Relaxed structures from a DFT study of these cases:
- the reaction MoO2Cl* + H2 → (MoO2Cl·H2)* (with its H-H bond parted) on amorphous WO3 with 4.1 OH per nm² (a model of tungsten's native oxide), carrying the product of O-H* + MoO2Cl2 → O-MoO2Cl* + HCl
- the reaction MoO2Cl* + H2 → MoHO2* + HCl on amorphous WO3 with 4.1 OH per nm² (a model of tungsten's native oxide), carrying the product of O-H* + MoO2Cl2 → O-MoO2Cl* + HCl
- the reaction MoO2Cl* + H2 → MoHOCl(OH)* on amorphous WO3 with 4.1 OH per nm² (a model of tungsten's native oxide), carrying the product of O-H* + MoO2Cl2 → O-MoO2Cl* + HCl
- H2 adsorbed on amorphous WO3 with 4.1 OH per nm² (a model of tungsten's native oxide), carrying the product of O-H* + MoO2Cl2 → O-MoO2Cl* + HCl

They can include metastable forms and reference structures, such as a clean host or a free molecule. Learned potentials proposed many of the starting structures, and made any amorphous part.

A slab (ClH7MoO77W24), relaxed in r2SCAN+rVV10 with the first 41 atoms held:
110
Lattice="13 0 0 -6.5 11.2583 0 0 0 27.5" pbc="T T F"
O 9.265 6.312 6
O 4.03 7.802 6.834
O 5.082 1.396 6.901
O 6.802 7.093 6.996
W 8.525 6.497 7.505
O 9.619 2.319 7.848
W 5.19 7.299 7.954
O -4.59 11.031 8.09
O 8.461 4.839 8.161
O -3.351 7.589 8.39
W 5.209 1.922 8.495
O -0.436 8.037 8.542
O 4.078 3.421 8.591
O 6.772 2.964 8.651
O 0 2.267 8.779
O 4.562 5.848 8.786
O 1.914 5.646 9.039
W 8.707 3.062 9.056
O 5.324 8.605 9.173
O 6.236 0.538 9.312
O -2.498 9.728 9.434
O 3.776 1.086 9.534
O 7.17 6.813 9.628
W -1.751 8.041 9.59
W 3.144 4.679 9.686
W -3.952 10.958 9.659
O -5.116 9.355 10.006
O -2.032 6.262 10.066
O 8.383 1.628 10.191
O 9.856 3.882 10.182
O 2.038 3.284 10.321
W 0.402 2.379 10.408
O 1.269 0.734 10.642
O -0.513 4.042 10.75
W 6.707 8.163 10.662
W 7.045 0.512 11.014
O 11.819 1.503 11.228
O 2.555 7.682 11.188
O 1.342 10.29 11.179
O 3.686 5.254 11.292
O -0.996 8.367 11.286
O 5.692 9.831 11.325
W -1.926 4.944 11.455
O 5.28 7.3 11.647
O 5.372 0.186 11.743
O -3.503 10.406 11.774
O 9.261 5.72 12.032
O 7.776 7.883 12.181
W 5.128 11.237 12.228
O -0.988 6.111 12.437
W 3.577 7.043 12.373
O 7.237 1.666 12.507
O 3.239 1.692 12.652
O 3.478 10.971 12.73
O 10.667 3.748 12.807
O 0.594 2.909 12.912
W 3.88 0.146 12.951
W -0.71 8.161 13.181
W 8.743 6.8 13.363
O -2.698 7.66 13.441
O 0.998 8.68 13.371
O 2.367 6.005 13.463
O 3.574 8.453 13.581
O -1.39 9.693 13.647
O 6.133 11.234 13.671
O 7.225 5.874 13.981
O 4.643 5.849 14.074
O 5.315 0.91 14.244
W 6.795 1.902 14.318
O 8.614 2.876 14.285
O 6.057 3.471 14.339
O 7.941 0.005 14.446
W 2.418 9.781 14.476
O -3.714 10.898 14.515
W 0.707 3.28 14.599
O 9.652 5.421 14.647
O 10.938 1.766 14.708
W 10.137 3.679 14.697
O 2.59 3.511 14.769
O -0.561 7.173 14.843
O 8.211 8.175 14.834
O -0.95 4.043 14.943
W 3.105 5.321 15.102
H -1.387 6.734 15.094
W 6.117 5.477 15.446
H 0.486 5.858 15.376
O 3.975 10.462 15.365
O 0.455 1.768 15.504
O 1.107 5.101 15.519
W -4.645 9.781 15.608
W 11.792 0.492 15.681
O 1.808 9 15.877
O 6.727 10.454 16.104
O 7.15 1.809 16.231
O 4.487 4.686 16.172
O 2.92 6.761 16.199
O 6.092 6.973 16.242
H 2.315 7.551 16.245
O 7.289 4.523 16.471
H 7.456 0.962 16.59
O 9.915 3.422 16.589
O -3.726 9.569 17.014
H 10.488 2.818 17.097
O 11.442 1.048 17.25
Mo 7.728 3.37 17.997
Cl 8.695 1.366 18.661
O 6.208 3.255 18.69
O 8.563 4.443 18.976
H -2.864 8.923 22.62
H -2.692 8.346 23.052

A slab (ClH7MoO77W24), relaxed in r2SCAN+rVV10 with the first 41 atoms held:
110
Lattice="13 0 0 -6.5 11.2583 0 0 0 27.5" pbc="T T F"
O 9.265 6.312 6
O 4.03 7.802 6.834
O 5.082 1.396 6.901
O 6.802 7.093 6.996
W 8.525 6.497 7.505
O 9.619 2.319 7.848
W 5.19 7.299 7.954
O -4.59 11.031 8.09
O 8.461 4.839 8.161
O -3.351 7.589 8.39
W 5.209 1.922 8.495
O -0.436 8.037 8.542
O 4.078 3.421 8.591
O 6.772 2.964 8.651
O 0 2.267 8.779
O 4.562 5.848 8.786
O 1.914 5.646 9.039
W 8.707 3.062 9.056
O 5.324 8.605 9.173
O 6.236 0.538 9.312
O -2.498 9.728 9.434
O 3.776 1.086 9.534
O 7.17 6.813 9.628
W -1.751 8.041 9.59
W 3.144 4.679 9.686
W -3.952 10.958 9.659
O -5.116 9.355 10.006
O -2.032 6.262 10.066
O 8.383 1.628 10.191
O 9.856 3.882 10.182
O 2.038 3.284 10.321
W 0.402 2.379 10.408
O 1.269 0.734 10.642
O -0.513 4.042 10.75
W 6.707 8.163 10.662
W 7.045 0.512 11.014
O 11.819 1.503 11.228
O 2.555 7.682 11.188
O 1.342 10.29 11.179
O 3.686 5.254 11.292
O -0.996 8.367 11.286
O 5.691 9.831 11.325
W -1.926 4.944 11.455
O 5.28 7.3 11.646
O 5.372 0.187 11.743
O -3.503 10.407 11.774
O 9.26 5.72 12.032
O 7.775 7.883 12.181
W 5.129 11.237 12.229
O -0.987 6.109 12.437
W 3.577 7.043 12.373
O 7.237 1.667 12.507
O 3.238 1.695 12.65
O 3.478 10.972 12.731
O 10.666 3.747 12.806
O 0.594 2.91 12.911
W 3.879 0.149 12.95
W -0.709 8.164 13.181
W 8.744 6.8 13.362
O -2.698 7.661 13.439
O 0.999 8.682 13.37
O 2.368 6.005 13.463
O 3.574 8.453 13.581
O -1.39 9.694 13.648
O 6.134 11.234 13.671
O 7.225 5.876 13.982
O 4.644 5.85 14.075
O 5.314 0.911 14.243
W 6.795 1.902 14.318
O 8.614 2.876 14.286
O 6.057 3.471 14.339
O 7.942 0.006 14.446
W 2.42 9.783 14.476
O -3.715 10.902 14.514
W 0.707 3.281 14.598
O 9.652 5.422 14.647
O 10.94 1.766 14.706
W 10.137 3.68 14.696
O 2.59 3.512 14.768
O -0.561 7.175 14.842
O 8.211 8.178 14.832
O -0.95 4.044 14.942
W 3.106 5.322 15.102
H -1.388 6.736 15.094
W 6.117 5.478 15.447
H 0.486 5.858 15.377
O 3.976 10.463 15.365
O 0.456 1.769 15.503
O 1.107 5.101 15.519
W -4.645 9.783 15.607
W 11.794 0.494 15.681
O 1.81 9.001 15.876
O 6.727 10.456 16.105
O 7.149 1.809 16.231
O 4.488 4.685 16.173
O 2.92 6.761 16.2
O 6.092 6.973 16.245
H 2.317 7.551 16.246
O 7.29 4.524 16.471
H 7.458 0.963 16.589
O 9.916 3.423 16.588
O -3.725 9.57 17.012
H 10.491 2.822 17.098
O 11.442 1.052 17.25
Mo 7.729 3.37 17.996
Cl 8.694 1.365 18.659
O 6.209 3.257 18.689
O 8.566 4.442 18.977
H 3.181 2.088 21.207
H 3.014 1.708 21.822

A slab (ClH5MoO77W24), relaxed in r2SCAN+rVV10 with the first 41 atoms held:
108
Lattice="13 0 0 -6.5 11.2583 0 0 0 27.5" pbc="T T F"
O 9.265 6.312 6
O 4.03 7.802 6.834
O 5.082 1.396 6.901
O 6.802 7.093 6.996
W 8.525 6.497 7.505
O 9.619 2.319 7.848
W 5.19 7.299 7.954
O -4.59 11.031 8.09
O 8.461 4.839 8.161
O -3.351 7.589 8.39
W 5.209 1.922 8.495
O -0.436 8.037 8.542
O 4.078 3.421 8.591
O 6.772 2.964 8.651
O 0 2.267 8.779
O 4.562 5.848 8.786
O 1.914 5.646 9.039
W 8.707 3.062 9.056
O 5.324 8.605 9.173
O 6.236 0.538 9.312
O -2.498 9.728 9.434
O 3.776 1.086 9.534
O 7.17 6.813 9.628
W -1.751 8.041 9.59
W 3.144 4.679 9.686
W -3.952 10.958 9.659
O -5.116 9.355 10.006
O -2.032 6.262 10.066
O 8.383 1.628 10.191
O 9.856 3.882 10.182
O 2.038 3.284 10.321
W 0.402 2.379 10.408
O 1.269 0.734 10.642
O -0.513 4.042 10.75
W 6.707 8.163 10.662
W 7.045 0.512 11.014
O 11.819 1.503 11.228
O 2.555 7.682 11.188
O 1.342 10.29 11.179
O 3.686 5.254 11.292
O -0.996 8.367 11.286
O 5.705 9.824 11.333
W -1.93 4.952 11.433
O 5.279 7.292 11.639
O 5.36 0.168 11.737
O -3.516 10.388 11.77
O 9.264 5.729 12.006
O 7.775 7.882 12.18
W 5.134 11.234 12.228
O -0.998 6.1 12.443
W 3.581 7.032 12.364
O 7.204 1.66 12.511
O 3.232 1.674 12.648
O 3.486 10.959 12.714
O 10.644 3.711 12.76
W 3.879 0.128 12.94
O 0.598 2.865 12.916
W -0.719 8.138 13.193
W 8.736 6.784 13.357
O 1.004 8.614 13.354
O 2.352 5.989 13.457
O -2.711 7.653 13.46
O 3.591 8.426 13.58
O -1.375 9.682 13.643
O 6.113 11.242 13.687
O 7.184 5.88 13.942
O 4.625 5.807 14.037
O 5.272 0.902 14.281
O 8.62 2.787 14.289
O 1.4 11.182 14.345
W 6.773 1.855 14.365
O 6.098 3.47 14.386
W 2.397 9.739 14.454
O -3.732 10.858 14.501
W 0.691 3.252 14.602
W 10.136 3.632 14.613
O 9.599 5.363 14.566
O 10.923 1.761 14.743
O 2.579 3.484 14.785
O -0.957 4.035 14.892
O -0.569 7.186 14.873
O 8.196 8.142 14.852
W 3.087 5.297 15.076
H -1.404 6.891 15.269
O 3.953 10.451 15.349
W 6.095 5.464 15.413
H 0.458 5.83 15.363
O 0.415 1.763 15.541
O 1.089 5.08 15.503
W -4.665 9.761 15.607
W 11.761 0.462 15.713
O 1.793 8.968 15.865
O 6.704 10.442 16.113
O 7.18 1.672 16.185
O 4.496 4.67 16.152
O 2.912 6.728 16.186
O 6.005 6.983 16.159
H 2.318 7.531 16.219
O 7.435 4.715 16.496
H 7.944 2.089 16.604
O 9.917 3.54 16.558
O -3.748 9.567 17.015
H 10.474 2.963 17.105
O -3.076 6.288 17.2
O 11.35 0.991 17.279
Mo 8.707 5.301 17.822
O 7.739 6.349 18.7
Cl 9.44 3.905 19.468

A slab (H6MoO77W24), relaxed in r2SCAN+rVV10 with the first 41 atoms held:
108
Lattice="13 0 0 -6.5 11.2583 0 0 0 27.5" pbc="T T F"
O 9.265 6.312 6
O 4.03 7.802 6.834
O 5.082 1.396 6.901
O 6.802 7.093 6.996
W 8.525 6.497 7.505
O 9.619 2.319 7.848
W 5.19 7.299 7.954
O -4.59 11.031 8.09
O 8.461 4.839 8.161
O -3.351 7.589 8.39
W 5.209 1.922 8.495
O -0.436 8.037 8.542
O 4.078 3.421 8.591
O 6.772 2.964 8.651
O 0 2.267 8.779
O 4.562 5.848 8.786
O 1.914 5.646 9.039
W 8.707 3.062 9.056
O 5.324 8.605 9.173
O 6.236 0.538 9.312
O -2.498 9.728 9.434
O 3.776 1.086 9.534
O 7.17 6.813 9.628
W -1.751 8.041 9.59
W 3.144 4.679 9.686
W -3.952 10.958 9.659
O -5.116 9.355 10.006
O -2.032 6.262 10.066
O 8.383 1.628 10.191
O 9.856 3.882 10.182
O 2.038 3.284 10.321
W 0.402 2.379 10.408
O 1.269 0.734 10.642
O -0.513 4.042 10.75
W 6.707 8.163 10.662
W 7.045 0.512 11.014
O 11.819 1.503 11.228
O 2.555 7.682 11.188
O 1.342 10.29 11.179
O 3.686 5.254 11.292
O -0.996 8.367 11.286
O 5.704 9.825 11.343
W -1.929 4.96 11.426
O 5.28 7.295 11.642
O 5.358 0.174 11.718
O -3.51 10.394 11.76
O 9.265 5.724 12.009
O 7.784 7.883 12.172
W 5.128 11.237 12.23
O -1 6.093 12.447
W 3.579 7.029 12.366
O 7.214 1.641 12.526
O 3.214 1.7 12.592
O 10.627 3.694 12.745
O 3.477 10.971 12.725
W 3.87 0.167 12.919
O 0.621 2.857 12.909
W -0.728 8.155 13.202
W 8.734 6.784 13.359
O 1 8.647 13.363
O 2.36 5.995 13.463
O -2.705 7.649 13.459
O 3.587 8.436 13.58
O -1.389 9.695 13.644
O 12.6 0.008 13.692
O 4.637 5.811 14.048
O 7.181 5.917 13.956
O 5.259 0.935 14.207
O 8.629 2.768 14.315
W 6.785 1.861 14.375
O 1.413 11.206 14.396
O 6.128 3.473 14.467
W 2.402 9.742 14.451
O -3.746 10.905 14.478
W 0.71 3.258 14.593
W 10.151 3.624 14.582
O 9.599 5.351 14.559
O 10.92 1.779 14.795
O 2.604 3.489 14.78
O -0.938 4.043 14.847
O 8.217 8.171 14.845
O -0.568 7.217 14.883
W 3.118 5.299 15.084
H -1.392 6.977 15.339
H 0.472 5.82 15.37
O 3.964 10.458 15.351
O 0.415 1.777 15.544
O 1.107 5.076 15.505
W 6.131 5.494 15.471
W -4.647 9.79 15.592
W 11.772 0.463 15.736
O 1.811 8.985 15.874
O 6.717 10.454 16.116
O 7.078 1.607 16.216
O 4.52 4.694 16.181
O 2.924 6.734 16.19
O 6.006 7.027 16.184
H 2.314 7.518 16.231
O 7.503 4.793 16.471
H 7.409 0.773 16.566
O 9.975 3.644 16.568
O -3.71 9.619 16.989
H 10.436 2.975 17.096
O -2.946 6.543 17.083
O 11.36 0.969 17.309
Mo 8.991 5.357 17.655
H 9.9 4.455 18.792
O 8.094 6.058 18.893

A slab (H6MoO77W24), relaxed in r2SCAN+rVV10 with the first 41 atoms held:
108
Lattice="13 0 0 -6.5 11.2583 0 0 0 27.5" pbc="T T F"
O 9.265 6.312 6
O 4.03 7.802 6.834
O 5.082 1.396 6.901
O 6.802 7.093 6.996
W 8.525 6.497 7.505
O 9.619 2.319 7.848
W 5.19 7.299 7.954
O -4.59 11.031 8.09
O 8.461 4.839 8.161
O -3.351 7.589 8.39
W 5.209 1.922 8.495
O -0.436 8.037 8.542
O 4.078 3.421 8.591
O 6.772 2.964 8.651
O 0 2.267 8.779
O 4.562 5.848 8.786
O 1.914 5.646 9.039
W 8.707 3.062 9.056
O 5.324 8.605 9.173
O 6.236 0.538 9.312
O -2.498 9.728 9.434
O 3.776 1.086 9.534
O 7.17 6.813 9.628
W -1.751 8.041 9.59
W 3.144 4.679 9.686
W -3.952 10.958 9.659
O -5.116 9.355 10.006
O -2.032 6.262 10.066
O 8.383 1.628 10.191
O 9.856 3.882 10.182
O 2.038 3.284 10.321
W 0.402 2.379 10.408
O 1.269 0.734 10.642
O -0.513 4.042 10.75
W 6.707 8.163 10.662
W 7.045 0.512 11.014
O 11.819 1.503 11.228
O 2.555 7.682 11.188
O 1.342 10.29 11.179
O 3.686 5.254 11.292
O -0.996 8.367 11.286
O 5.698 9.833 11.326
W -1.926 4.946 11.45
O 5.279 7.3 11.645
O 5.375 0.184 11.747
O -3.502 10.411 11.777
O 9.26 5.721 12.035
O 7.774 7.88 12.18
W 5.133 11.237 12.231
O -0.991 6.11 12.437
W 3.577 7.038 12.372
O 7.23 1.676 12.504
O 3.249 1.699 12.649
O 3.481 10.966 12.724
O 10.669 3.741 12.797
O 0.597 2.899 12.919
W 3.881 0.151 12.954
W -0.717 8.161 13.183
W 8.738 6.799 13.366
O -2.703 7.664 13.445
O 0.996 8.672 13.369
O 2.371 5.999 13.461
O 3.574 8.447 13.582
O -1.39 9.695 13.651
O 6.132 11.231 13.677
O 7.232 5.875 14.001
O 4.649 5.84 14.08
O 5.319 0.912 14.251
W 6.803 1.899 14.319
O 8.616 2.886 14.274
O 6.066 3.469 14.365
O 1.439 11.256 14.421
W 2.413 9.772 14.464
O -3.722 10.911 14.515
W 0.708 3.278 14.604
O 9.662 5.426 14.644
O 10.938 1.766 14.695
W 10.142 3.683 14.677
O 2.592 3.506 14.774
O -0.565 7.173 14.843
O 8.197 8.195 14.823
O -0.946 4.05 14.934
W 3.112 5.316 15.103
H -1.39 6.731 15.095
H 0.489 5.854 15.377
O 3.97 10.462 15.355
O 0.439 1.775 15.522
O 1.111 5.099 15.52
W 6.124 5.471 15.473
W -4.661 9.796 15.605
W 11.774 0.496 15.688
O 1.801 9.009 15.874
O 6.713 10.47 16.12
O 7.208 1.783 16.223
O 4.485 4.685 16.186
O 2.924 6.764 16.193
O 6.086 6.978 16.25
H 2.304 7.537 16.247
O 7.289 4.537 16.508
H 7.439 0.908 16.561
O 9.925 3.426 16.573
O -3.737 9.574 17.005
H 10.508 2.83 17.079
O 11.369 1.052 17.248
Mo 7.864 3.333 17.978
H 8.731 1.856 18.185
O 6.457 2.906 18.791
O 8.76 4.267 19.051

A slab (ClH7MoO77W24, net moment 2 μB), relaxed in r2SCAN+rVV10 with the first 41 atoms held:
110
Lattice="13 0 0 -6.5 11.2583 0 0 0 27.5" pbc="T T F"
O 9.265 6.312 6
O 4.03 7.802 6.834
O 5.082 1.396 6.901
O 6.802 7.093 6.996
W 8.525 6.497 7.505
O 9.619 2.319 7.848
W 5.19 7.299 7.954
O -4.59 11.031 8.09
O 8.461 4.839 8.161
O -3.351 7.589 8.39
W 5.209 1.922 8.495
O -0.436 8.037 8.542
O 4.078 3.421 8.591
O 6.772 2.964 8.651
O 0 2.267 8.779
O 4.562 5.848 8.786
O 1.914 5.646 9.039
W 8.707 3.062 9.056
O 5.324 8.605 9.173
O 6.236 0.538 9.312
O -2.498 9.728 9.434
O 3.776 1.086 9.534
O 7.17 6.813 9.628
W -1.751 8.041 9.59
W 3.144 4.679 9.686
W -3.952 10.958 9.659
O -5.116 9.355 10.006
O -2.032 6.262 10.066
O 8.383 1.628 10.191
O 9.856 3.882 10.182
O 2.038 3.284 10.321
W 0.402 2.379 10.408
O 1.269 0.734 10.642
O -0.513 4.042 10.75
W 6.707 8.163 10.662
W 7.045 0.512 11.014
O 11.819 1.503 11.228
O 2.555 7.682 11.188
O 1.342 10.29 11.179
O 3.686 5.254 11.292
O -0.996 8.367 11.286
O 5.688 9.832 11.324
W -1.921 4.954 11.437
O 5.276 7.299 11.65
O 5.377 0.191 11.752
O -3.498 10.405 11.777
O 9.264 5.714 12.029
O 7.772 7.875 12.182
W 5.128 11.238 12.229
O -0.984 6.103 12.436
W 3.577 7.039 12.37
O 7.24 1.681 12.507
O 3.234 1.692 12.658
O 3.477 10.971 12.734
O 10.653 3.735 12.805
O 0.582 2.913 12.92
W 3.879 0.146 12.954
W -0.719 8.162 13.184
W 8.744 6.789 13.362
O -2.695 7.658 13.438
O 0.992 8.683 13.374
O 2.373 6 13.471
O 3.565 8.45 13.584
O -1.394 9.695 13.656
O 6.137 11.225 13.671
O 7.245 5.866 14
O 4.649 5.856 14.097
O 5.315 0.909 14.251
W 6.796 1.9 14.313
O 8.614 2.857 14.324
O 6.062 3.471 14.347
O 7.936 0.007 14.449
W 2.413 9.779 14.474
O -3.714 10.901 14.52
W 0.712 3.268 14.607
W 10.158 3.671 14.643
O 10.947 1.749 14.699
O 9.666 5.415 14.655
O 2.588 3.506 14.77
O -0.563 7.165 14.842
O 8.22 8.173 14.838
O -0.951 4.023 14.974
W 3.098 5.321 15.114
H -1.39 6.72 15.081
H 0.48 5.845 15.39
O 3.972 10.454 15.37
O 0.469 1.749 15.502
O 1.102 5.09 15.534
W 6.109 5.47 15.452
W -4.64 9.776 15.61
W 11.795 0.478 15.675
O 1.802 9 15.876
O 6.726 10.435 16.104
O 4.464 4.677 16.183
O 2.906 6.76 16.214
H 2.305 7.554 16.235
O 7.142 1.812 16.251
O 6.124 6.95 16.276
O 7.255 4.476 16.504
H 7.388 0.942 16.6
O 9.933 3.398 16.615
O -3.725 9.568 17.022
H 10.596 2.841 17.063
O 11.465 1.048 17.247
Mo 8.042 3.295 17.766
Cl 8.661 1.198 18.613
O 6.484 3.31 18.881
O 8.935 4.423 18.948
H 6.291 2.478 19.329
H 8.407 4.662 19.724

A slab (ClH7MoO77W24), relaxed in r2SCAN+rVV10 with the first 41 atoms held:
110
Lattice="13 0 0 -6.5 11.2583 0 0 0 27.5" pbc="T T F"
O 9.265 6.312 6
O 4.03 7.802 6.834
O 5.082 1.396 6.901
O 6.802 7.093 6.996
W 8.525 6.497 7.505
O 9.619 2.319 7.848
W 5.19 7.299 7.954
O -4.59 11.031 8.09
O 8.461 4.839 8.161
O -3.351 7.589 8.39
W 5.209 1.922 8.495
O -0.436 8.037 8.542
O 4.078 3.421 8.591
O 6.772 2.964 8.651
O 0 2.267 8.779
O 4.562 5.848 8.786
O 1.914 5.646 9.039
W 8.707 3.062 9.056
O 5.324 8.605 9.173
O 6.236 0.538 9.312
O -2.498 9.728 9.434
O 3.776 1.086 9.534
O 7.17 6.813 9.628
W -1.751 8.041 9.59
W 3.144 4.679 9.686
W -3.952 10.958 9.659
O -5.116 9.355 10.006
O -2.032 6.262 10.066
O 8.383 1.628 10.191
O 9.856 3.882 10.182
O 2.038 3.284 10.321
W 0.402 2.379 10.408
O 1.269 0.734 10.642
O -0.513 4.042 10.75
W 6.707 8.163 10.662
W 7.045 0.512 11.014
O 11.819 1.503 11.228
O 2.555 7.682 11.188
O 1.342 10.29 11.179
O 3.686 5.254 11.292
O -0.996 8.367 11.286
O 5.692 9.831 11.325
W -1.926 4.944 11.455
O 5.28 7.3 11.647
O 5.373 0.187 11.743
O -3.503 10.408 11.774
O 9.26 5.72 12.032
O 7.775 7.883 12.182
W 5.129 11.237 12.228
O -0.987 6.109 12.438
W 3.577 7.043 12.373
O 7.238 1.666 12.508
O 3.239 1.695 12.651
O 3.479 10.971 12.732
O 10.666 3.747 12.806
O 0.595 2.909 12.911
W 3.88 0.149 12.95
W -0.71 8.165 13.181
W 8.744 6.8 13.362
O -2.698 7.661 13.439
O 0.998 8.684 13.37
O 2.366 6.003 13.461
O 3.573 8.452 13.582
O -1.391 9.695 13.649
O 6.134 11.234 13.67
O 7.225 5.875 13.981
O 4.642 5.851 14.074
O 5.315 0.911 14.243
W 6.795 1.903 14.317
O 8.614 2.877 14.287
O 6.056 3.472 14.337
O 7.943 0.007 14.448
W 2.422 9.784 14.475
O -3.715 10.902 14.515
W 0.707 3.28 14.598
O 9.652 5.423 14.647
O 10.939 1.766 14.708
W 10.137 3.681 14.696
O 2.59 3.51 14.772
O -0.561 7.176 14.842
O 8.211 8.178 14.833
O -0.95 4.043 14.941
W 3.104 5.323 15.102
H -1.389 6.74 15.095
W 6.116 5.478 15.445
H 0.485 5.859 15.372
O 3.977 10.463 15.366
O 0.454 1.769 15.504
O 1.106 5.102 15.515
W -4.644 9.783 15.608
W 11.794 0.494 15.682
O 1.812 9 15.875
O 6.727 10.455 16.106
O 7.146 1.811 16.232
O 4.486 4.686 16.171
O 2.918 6.762 16.199
O 6.091 6.974 16.24
H 2.315 7.555 16.237
O 7.287 4.524 16.471
H 7.447 0.963 16.592
O 9.917 3.425 16.588
O -3.724 9.569 17.012
H 10.491 2.822 17.098
O 11.441 1.05 17.252
Mo 7.726 3.37 17.997
Cl 8.693 1.366 18.658
O 6.208 3.257 18.695
O 8.566 4.443 18.974
H 6.071 8.364 21.92
H 6.75 8.633 22.046

A slab (ClH7MoO77W24), relaxed in r2SCAN+rVV10 with the first 41 atoms held:
110
Lattice="13 0 0 -6.5 11.2583 0 0 0 27.5" pbc="T T F"
O 9.265 6.312 6
O 4.03 7.802 6.834
O 5.082 1.396 6.901
O 6.802 7.093 6.996
W 8.525 6.497 7.505
O 9.619 2.319 7.848
W 5.19 7.299 7.954
O -4.59 11.031 8.09
O 8.461 4.839 8.161
O -3.351 7.589 8.39
W 5.209 1.922 8.495
O -0.436 8.037 8.542
O 4.078 3.421 8.591
O 6.772 2.964 8.651
O 0 2.267 8.779
O 4.562 5.848 8.786
O 1.914 5.646 9.039
W 8.707 3.062 9.056
O 5.324 8.605 9.173
O 6.236 0.538 9.312
O -2.498 9.728 9.434
O 3.776 1.086 9.534
O 7.17 6.813 9.628
W -1.751 8.041 9.59
W 3.144 4.679 9.686
W -3.952 10.958 9.659
O -5.116 9.355 10.006
O -2.032 6.262 10.066
O 8.383 1.628 10.191
O 9.856 3.882 10.182
O 2.038 3.284 10.321
W 0.402 2.379 10.408
O 1.269 0.734 10.642
O -0.513 4.042 10.75
W 6.707 8.163 10.662
W 7.045 0.512 11.014
O 11.819 1.503 11.228
O 2.555 7.682 11.188
O 1.342 10.29 11.179
O 3.686 5.254 11.292
O -0.996 8.367 11.286
O 5.693 9.831 11.327
W -1.926 4.944 11.455
O 5.28 7.3 11.647
O 5.373 0.187 11.744
O -3.503 10.408 11.776
O 9.262 5.72 12.031
O 7.776 7.883 12.18
W 5.128 11.237 12.228
O -0.986 6.109 12.437
W 3.577 7.043 12.374
O 7.238 1.667 12.507
O 3.238 1.694 12.653
O 3.478 10.973 12.73
O 10.666 3.747 12.807
O 0.593 2.909 12.913
W 3.88 0.148 12.952
W -0.709 8.163 13.181
W 8.744 6.8 13.362
O -2.697 7.661 13.438
O 1 8.682 13.37
O 2.366 6.007 13.464
O 3.575 8.453 13.581
O -1.388 9.694 13.648
O 6.131 11.238 13.671
O 7.225 5.874 13.978
O 4.642 5.85 14.073
O 5.316 0.911 14.244
W 6.795 1.904 14.317
O 8.613 2.879 14.285
O 6.056 3.473 14.337
O 7.942 0.006 14.447
W 2.419 9.783 14.476
O -3.711 10.9 14.518
W 0.706 3.281 14.599
O 9.652 5.424 14.647
O 10.936 1.768 14.713
W 10.136 3.681 14.697
O 2.589 3.512 14.77
O -0.561 7.174 14.842
O 8.211 8.178 14.829
O -0.95 4.046 14.94
W 3.104 5.322 15.102
H -1.387 6.733 15.092
W 6.116 5.481 15.442
H 0.486 5.859 15.377
O 3.976 10.463 15.365
O 0.453 1.771 15.506
O 1.107 5.102 15.52
W -4.645 9.781 15.609
W 11.792 0.494 15.683
O 1.809 9.002 15.877
O 6.727 10.456 16.104
O 7.15 1.812 16.231
O 4.487 4.689 16.172
O 2.92 6.762 16.201
O 6.09 6.981 16.23
H 2.316 7.551 16.247
O 7.286 4.529 16.472
H 7.455 0.966 16.59
O 9.917 3.43 16.589
O -3.731 9.563 17.016
H 10.484 2.82 17.099
O 11.442 1.046 17.254
Mo 7.718 3.372 17.996
Cl 8.693 1.372 18.66
O 6.196 3.249 18.683
O 8.548 4.446 18.981
H 5.729 6.146 19.28
H 6.418 6.408 19.372
